Relaxed crystal structures

Ho2O2Se (I4/mmm), relaxed in r2SCAN:
{"group": "I4/mmm", "cell": {"a": 3.791, "c": 11.997}, "sites": [["Ho", "4e", 0, 0, 0.343], ["O", "4d", 0, 0.5, 0.25], ["Se", "2a", 0, 0, 0]]}

Ba2TeF2 (I4/mmm), relaxed in r2SCAN:
{"group": "I4/mmm", "cell": {"a": 4.389, "c": 13.979}, "sites": [["Ba", "4e", 0, 0, 0.3564], ["Te", "2a", 0, 0, 0], ["F", "4d", 0, 0.5, 0.25]]}
